Relaxed structures from a DFT study of the gas-phase protolysis Al(CH3)2Cl + HCl → Al(CH3)Cl2 + CH4

They can include metastable forms and fragments. Learned potentials proposed many of the starting structures.

The reactants' complex (1 Al, 2 C, 2 Cl and 7 H atoms, singlet), relaxed in ωB97X-D3(BJ):
12
pbc="F F F"
Al -0.217 0.232 0.258
C 1.617 0.867 0.303
H 2.106 0.642 1.265
H 1.653 1.962 0.169
H 2.226 0.423 -0.502
C -1.294 -0.024 -1.338
H -2.166 -0.669 -1.145
H -0.712 -0.473 -2.16
H -1.681 0.943 -1.706
Cl -1.315 0.435 2.096
Cl 0.231 -2.308 0.849
H -0.448 -2.03 1.91
